Relaxed structures from a DFT study of an adlayer of CH3C on Co/Si-terminated CoSi(100)

They can include metastable forms and reference structures, such as a clean host or a free molecule. Learned potentials proposed many of the starting structures, and made any amorphous part.

A slab (C24Co48H36Si48), relaxed in rev-vdW-DF2 with the first 48 atoms held:
156
Lattice="12.4992 0 0 -3.1248 9.3744 0 0 0 25" pbc="T T F"
Co 0 2.219 6
Co 6.25 2.219 6
Co 3.125 5.344 6
Co 9.374 5.344 6
Co 0 8.469 6
Co 6.25 8.469 6
Si 0.983 0 6.055
Si 7.232 0 6.055
Si 4.107 3.125 6.055
Si 10.357 3.125 6.055
Si 0.983 6.25 6.055
Si 7.232 6.25 6.055
Si 4.687 0.58 6.874
Si 10.937 0.58 6.874
Co 2.468 1.562 6.929
Co 8.718 1.562 6.929
Si 1.562 3.704 6.874
Si 7.812 3.704 6.874
Co -0.657 4.687 6.929
Co 5.593 4.687 6.929
Si -1.562 6.829 6.874
Si 4.687 6.829 6.874
Co 2.468 7.812 6.929
Co 8.718 7.812 6.929
Co 4.687 2.468 8.21
Co 10.937 2.468 8.21
Co 1.562 5.593 8.21
Co 7.812 5.593 8.21
Co -1.562 8.718 8.21
Co 4.687 8.718 8.21
Si 0.58 1.562 8.264
Si 6.829 1.562 8.264
Si 3.704 4.687 8.264
Si 9.954 4.687 8.264
Si 0.58 7.812 8.264
Si 6.829 7.812 8.264
Co 5.344 0 9.139
Co 11.594 0 9.139
Si 3.125 0.983 9.084
Si 9.374 0.983 9.084
Co 2.219 3.125 9.139
Co 8.469 3.125 9.139
Si 0 4.107 9.084
Si 6.25 4.107 9.084
Co -0.906 6.25 9.139
Co 5.344 6.25 9.139
Si 3.125 7.232 9.084
Si 9.374 7.232 9.084
Co 0 2.217 10.364
Co 6.249 2.217 10.364
Si 4.087 3.112 10.406
Si 10.337 3.112 10.405
Co 3.118 5.365 10.449
Co 9.368 5.365 10.449
Si 0.998 6.197 10.524
Si 7.248 6.197 10.524
Co -0.026 8.44 10.473
Co 6.223 8.44 10.473
Si 0.971 0.056 10.624
Si 7.22 0.056 10.624
Si 4.651 0.606 11.229
Si 10.9 0.606 11.229
Co -0.63 4.616 11.237
Co 5.62 4.616 11.237
Co 2.453 1.585 11.335
Co 8.702 1.585 11.334
Si 1.539 3.691 11.34
Si 7.789 3.691 11.34
Si -1.527 6.863 11.328
Si 4.723 6.863 11.328
Co 2.533 7.803 11.351
Co 8.783 7.804 11.351
Co 4.522 2.485 12.534
Co 10.772 2.485 12.533
Si 3.754 4.607 12.611
Si 10.004 4.607 12.611
Si 0.659 7.758 12.669
Si 6.908 7.758 12.668
Co 1.769 5.75 12.913
Co 8.018 5.75 12.914
Co -1.36 8.992 12.95
Co 4.89 8.992 12.949
Co 5.408 0.23 13.329
Co 11.658 0.23 13.329
Si -0.087 3.694 13.289
Si 6.163 3.693 13.289
Co -0.701 6.007 13.328
Co 5.549 6.007 13.328
Si 3.299 7.447 13.47
Si 9.549 7.447 13.469
Co 2.081 3.39 13.582
Co 8.332 3.39 13.582
Si 3.369 1.361 13.953
Si 9.622 1.362 13.956
Si 0.933 1.36 14.148
Si 7.185 1.36 14.147
C 3.695 5.776 14.11
C 9.944 5.776 14.11
C 0.443 8.914 14.092
C 6.691 8.914 14.092
C 5.434 2.051 14.28
C 11.682 2.051 14.28
C 0.826 4.884 14.367
C 7.076 4.883 14.367
C -2.595 8.842 14.593
C 3.655 8.842 14.592
C 2.238 2.067 15.211
C 8.489 2.067 15.212
C 0.444 8.305 15.48
C 6.696 8.304 15.479
C 3.652 5.504 15.592
C 9.9 5.507 15.593
H -0.362 7.573 15.597
H 5.884 7.578 15.6
H 1.389 7.772 15.647
H 7.637 7.763 15.64
C 5.202 2.291 15.783
C 11.454 2.297 15.784
H 3.443 4.456 15.813
H 9.693 4.459 15.815
C 0.754 5.019 15.872
C 7.002 5.015 15.873
H 4.49 3.096 15.963
H 10.737 3.097 15.962
H -1.639 5.771 16.058
H 4.613 5.765 16.057
H 2.891 6.105 16.102
H 9.137 6.108 16.1
C -2.504 8.752 16.113
C 3.747 8.752 16.112
H 6.045 4.636 16.248
H -0.207 4.651 16.249
H 0.846 6.054 16.215
H 7.082 6.05 16.218
H 4.825 1.393 16.292
H 11.086 1.398 16.298
H -0.113 2.583 16.278
H 6.135 2.567 16.283
H 0.335 9.047 16.286
H 6.598 9.045 16.287
H 1.522 4.446 16.392
H 7.776 4.449 16.392
H -2.167 7.774 16.476
H 4.076 7.771 16.476
H 2.752 8.93 16.548
H 8.997 8.92 16.547
H 1.281 0.129 16.556
H 7.541 0.123 16.554
C 2.318 2.249 16.719
C 8.569 2.249 16.72
H 2.838 3.165 17.048
H 9.088 3.165 17.049
H 2.876 1.424 17.195
H 9.128 1.424 17.195
H 1.337 2.274 17.217
H 7.588 2.272 17.218

A slab (C24Co48H36Si48), relaxed in rev-vdW-DF2 with the first 48 atoms held:
156
Lattice="12.4992 0 0 -3.1248 9.3744 0 0 0 25" pbc="T T F"
Co 0 2.219 6
Co 6.25 2.219 6
Co 3.125 5.344 6
Co 9.374 5.344 6
Co 0 8.469 6
Co 6.25 8.469 6
Si 0.983 0 6.055
Si 7.232 0 6.055
Si 4.107 3.125 6.055
Si 10.357 3.125 6.055
Si 0.983 6.25 6.055
Si 7.232 6.25 6.055
Si 4.687 0.58 6.874
Si 10.937 0.58 6.874
Co 2.468 1.562 6.929
Co 8.718 1.562 6.929
Si 1.562 3.704 6.874
Si 7.812 3.704 6.874
Co -0.657 4.687 6.929
Co 5.593 4.687 6.929
Si -1.562 6.829 6.874
Si 4.687 6.829 6.874
Co 2.468 7.812 6.929
Co 8.718 7.812 6.929
Co 4.687 2.468 8.21
Co 10.937 2.468 8.21
Co 1.562 5.593 8.21
Co 7.812 5.593 8.21
Co -1.562 8.718 8.21
Co 4.687 8.718 8.21
Si 0.58 1.562 8.264
Si 6.829 1.562 8.264
Si 3.704 4.687 8.264
Si 9.954 4.687 8.264
Si 0.58 7.812 8.264
Si 6.829 7.812 8.264
Co 5.344 0 9.139
Co 11.594 0 9.139
Si 3.125 0.983 9.084
Si 9.374 0.983 9.084
Co 2.219 3.125 9.139
Co 8.469 3.125 9.139
Si 0 4.107 9.084
Si 6.25 4.107 9.084
Co -0.906 6.25 9.139
Co 5.344 6.25 9.139
Si 3.125 7.232 9.084
Si 9.374 7.232 9.084
Co 0 2.217 10.364
Co 6.25 2.218 10.364
Si 4.087 3.112 10.405
Si 10.337 3.112 10.406
Co 3.118 5.366 10.449
Co 9.368 5.366 10.449
Si 0.998 6.197 10.524
Si 7.248 6.197 10.524
Co -0.026 8.44 10.473
Co 6.223 8.44 10.474
Si 0.971 0.056 10.624
Si 7.221 0.056 10.624
Si 4.651 0.606 11.23
Si 10.9 0.606 11.229
Co -0.63 4.616 11.237
Co 5.62 4.617 11.236
Co 2.453 1.585 11.334
Co 8.703 1.585 11.335
Si 1.54 3.691 11.34
Si 7.789 3.691 11.34
Si -1.527 6.863 11.328
Si 4.723 6.863 11.328
Co 2.534 7.805 11.352
Co 8.783 7.804 11.351
Co 4.523 2.486 12.533
Co 10.771 2.485 12.534
Si 3.754 4.608 12.61
Si 10.004 4.608 12.612
Si 0.659 7.758 12.668
Si 6.909 7.757 12.669
Co 8.017 5.749 12.912
Co 1.769 5.751 12.915
Co -1.36 8.992 12.949
Co 4.89 8.996 12.951
Co 5.407 0.229 13.331
Co 11.657 0.232 13.329
Si -0.085 3.693 13.288
Si 6.162 3.696 13.289
Co -0.699 6.007 13.328
Co 5.547 6.008 13.329
Si 3.3 7.447 13.47
Si 9.548 7.449 13.47
Co 2.084 3.39 13.581
Co 8.329 3.392 13.584
Si 9.613 1.359 13.947
Si 3.377 1.365 13.961
Si 0.938 1.361 14.147
Si 7.18 1.359 14.15
C 3.693 5.776 14.11
C 9.947 5.779 14.111
C 0.441 8.914 14.091
C 6.693 8.913 14.092
C 5.43 2.051 14.283
C 11.688 2.053 14.276
C 0.826 4.884 14.367
C 7.074 4.885 14.368
C -2.595 8.845 14.592
C 3.654 8.842 14.594
C 2.242 2.07 15.213
C 8.488 2.067 15.21
C 0.45 8.305 15.478
C 6.692 8.308 15.481
C 3.647 5.508 15.594
C 9.902 5.509 15.594
H -0.372 7.592 15.61
H 5.893 7.568 15.594
H 1.385 7.749 15.628
H 7.641 7.785 15.657
C 5.207 2.303 15.787
C 11.45 2.291 15.779
H 3.439 4.46 15.818
H 9.694 4.461 15.817
C 0.749 5.014 15.872
C 7.004 5.023 15.873
H 4.482 3.096 15.964
H 10.745 3.101 15.957
H -1.638 5.773 16.059
H 4.607 5.771 16.06
H 2.884 6.11 16.099
H 9.139 6.11 16.101
C -2.501 8.755 16.112
C 3.744 8.75 16.115
H -0.21 4.636 16.244
H 0.828 6.049 16.218
H 7.105 6.057 16.213
H 4.851 1.403 16.308
H 11.062 1.395 16.284
H -0.118 2.559 16.286
H 6.139 2.602 16.274
H 6.041 4.663 16.252
H 0.374 9.049 16.287
H 6.569 9.05 16.285
H 1.521 4.447 16.394
H 7.769 4.443 16.392
H -2.191 7.769 16.478
H 4.102 7.779 16.476
H 2.742 8.897 16.547
H 1.308 0.115 16.551
H 7.513 0.14 16.56
H 9.008 8.955 16.55
C 8.57 2.249 16.717
C 2.319 2.252 16.722
H 9.098 3.161 17.045
H 2.833 3.171 17.051
H 2.884 1.431 17.197
H 9.123 1.42 17.192
H 1.338 2.268 17.22
H 7.591 2.282 17.216

A slab (C24Co48H36Si48), relaxed in rev-vdW-DF2 with the first 48 atoms held:
156
Lattice="12.4992 0 0 -3.1248 9.3744 0 0 0 25" pbc="T T F"
Co 0 2.219 6
Co 6.25 2.219 6
Co 3.125 5.344 6
Co 9.374 5.344 6
Co 0 8.469 6
Co 6.25 8.469 6
Si 0.983 0 6.055
Si 7.232 0 6.055
Si 4.107 3.125 6.055
Si 10.357 3.125 6.055
Si 0.983 6.25 6.055
Si 7.232 6.25 6.055
Si 4.687 0.58 6.874
Si 10.937 0.58 6.874
Co 2.468 1.562 6.929
Co 8.718 1.562 6.929
Si 1.562 3.704 6.874
Si 7.812 3.704 6.874
Co -0.657 4.687 6.929
Co 5.593 4.687 6.929
Si -1.562 6.829 6.874
Si 4.687 6.829 6.874
Co 2.468 7.812 6.929
Co 8.718 7.812 6.929
Co 4.687 2.468 8.21
Co 10.937 2.468 8.21
Co 1.562 5.593 8.21
Co 7.812 5.593 8.21
Co -1.562 8.718 8.21
Co 4.687 8.718 8.21
Si 0.58 1.562 8.264
Si 6.829 1.562 8.264
Si 3.704 4.687 8.264
Si 9.954 4.687 8.264
Si 0.58 7.812 8.264
Si 6.829 7.812 8.264
Co 5.344 0 9.139
Co 11.594 0 9.139
Si 3.125 0.983 9.084
Si 9.374 0.983 9.084
Co 2.219 3.125 9.139
Co 8.469 3.125 9.139
Si 0 4.107 9.084
Si 6.25 4.107 9.084
Co -0.906 6.25 9.139
Co 5.344 6.25 9.139
Si 3.125 7.232 9.084
Si 9.374 7.232 9.084
Co -0.002 2.237 10.368
Co 6.261 2.225 10.367
Si 4.09 3.116 10.396
Si 10.346 3.128 10.432
Co 3.105 5.359 10.452
Co 9.361 5.351 10.457
Si 7.246 6.201 10.504
Co -0.033 8.439 10.46
Co 6.224 8.443 10.471
Si 0.953 0.042 10.589
Si 7.239 0.068 10.601
Si 0.983 6.223 10.552
Si 4.681 0.611 11.189
Si 10.9 0.622 11.24
Co 5.611 4.628 11.235
Co 2.451 1.516 11.348
Si 1.547 3.668 11.32
Si 7.801 3.691 11.338
Co -0.611 4.658 11.332
Si 4.708 6.839 11.331
Si -1.561 6.864 11.29
Co 2.551 7.812 11.344
Co 8.761 7.814 11.348
Co 8.701 1.587 11.385
Co 4.536 2.428 12.492
Co 10.83 2.515 12.557
Si 3.71 4.556 12.62
Si 10.015 4.609 12.649
Si 6.865 7.737 12.661
Si 0.71 7.946 12.664
Co 1.627 5.619 12.879
Co 7.942 5.722 12.88
Co 4.834 8.837 12.883
Co -1.451 8.828 12.996
Si 6.154 3.673 13.242
Co 5.297 0.219 13.331
Co 11.599 0.222 13.36
Co 2.207 3.07 13.401
Si 0.055 3.621 13.379
Co 5.465 5.981 13.364
Co -0.727 6.292 13.415
Si 3.184 7.411 13.471
Si 9.363 7.393 13.503
Co 8.327 3.388 13.589
Si 3.287 1.073 13.746
Si 9.687 1.397 13.993
Si 0.886 1.303 14.135
Si 7.236 1.291 14.06
C 3.502 5.73 14.092
C 9.933 5.763 14.133
C 6.597 8.919 14.063
C 5.513 1.996 14.178
C -0.356 7.813 14.301
C 11.635 2.014 14.372
C 7.028 4.852 14.356
C 0.43 5.092 14.401
C -2.755 8.776 14.629
C 3.558 8.825 14.563
C 2.301 1.816 15.14
C 8.476 2.048 15.186
H 5.775 7.554 15.538
C 6.561 8.314 15.455
C 5.214 2.306 15.64
C 3.543 5.468 15.578
C 9.84 5.481 15.61
H 4.411 3.034 15.731
H 1.208 7.684 15.718
H 7.512 7.813 15.672
C 0.179 8.063 15.667
H 3.347 4.422 15.825
H 9.651 4.425 15.815
C 11.446 2.289 15.877
C 0.647 5.005 15.885
C 6.941 5.032 15.857
H 0.207 9.127 15.934
H 10.785 3.139 16.049
H 4.529 5.729 15.984
H 6.093 2.724 16.137
H 1.349 4.207 16.142
H -1.724 5.769 16.105
H 2.822 6.078 16.129
H 9.045 6.053 16.093
C -2.676 8.735 16.145
C 3.624 8.748 16.087
H 4.927 1.407 16.201
H 5.962 4.713 16.234
H 7.071 6.071 16.173
H 6.389 9.053 16.252
H 11.014 1.427 16.406
H -0.102 2.519 16.367
H 7.681 4.441 16.401
H -0.297 4.743 16.384
H 0.999 5.919 16.369
H -0.406 7.532 16.434
H 7.349 0.163 16.547
H -2.451 7.738 16.54
H 4.011 7.791 16.459
H 2.605 8.854 16.494
H 1.18 0.053 16.572
C 2.418 2.061 16.635
H 8.847 9.024 16.562
C 8.487 2.224 16.696
H 2.893 3.012 16.926
H 9.015 3.128 17.042
H 3.024 1.28 17.13
H 1.444 2.05 17.146
H 7.487 2.268 17.15
H 9.007 1.388 17.197
